FrLiHgS2 (I-4m2)

The starting structure is a guess, made by putting other elements into another crystal's structure, with its cell estimated from like compounds, by learned potentials and a fit to DFT's volumes.

VASP relaxed the cell in r2SCAN, with PBE PAW potentials (Li_sv, S, Hg, Fr_sv), a 520 eV cutoff, Gaussian smearing of 0.02 eV. A copy was also relaxed with PBEsol (VASP) and the machine-learned potential PET-MAD-S 1.6.

Computing times, on virtual CPUs of a shared Intel Xeon server
Method | k-points | One run
r2SCAN (VASP) | 6×6×6 | 2.2 min on 1 CPU
PBEsol (VASP) | 6×6×6 | 47 s on 1 CPU
TM (VASP) | 6×6×6 | 16 min on 1 CPU
DD-RSH-CAM (VASP) | 3×3×3 | 71 s on 4 CPUs
HSE06 (VASP) | 3×3×3 | 63 s on 4 CPUs
PET-MAD-S 1.6 | n/a | under 1 s on 1 CPU
One run is the wall time to compute the 5-atom cell from scratch, at fixed geometry with those k-points, plus any analysis of its bands, orbitals and charges, which differs between methods. One run of DD-RSH-CAM (VASP) leaves out the run for its permittivity. Semilocal runs correct the energies, forces and stresses of HSE06 (VASP) for a coarse k-mesh, and a single run's time leaves them out.

The formation energy's elemental references include the S8 molecule.

The crystal is tetragonal (I-4m2). Its primitive cell in POSCAR format:
FrLiHgS2
1.0
4.2948 0 0
0 -4.2948 0
-2.1474 2.1474 -7.2512
Li S Hg Fr
1 2 1 1
Direct
0.25 0.75 0.5
0.651 0.651 0.302
0.349 0.349 0.698
0.75 0.25 0.5
0 0 0

Property | Method and value
Formation energy (eV/atom) | r2SCAN gives −1.025, PBEsol gives −0.902, PET-MAD-S 1.6 gives −1.024
Bulk modulus (GPa) | PBEsol gives 29, PET-MAD-S 1.6 gives 27
Shear modulus (GPa) | PBEsol gives 17, PET-MAD-S 1.6 gives 17

At 0 K, PBEsol finds no imaginary vibration at the zone centre.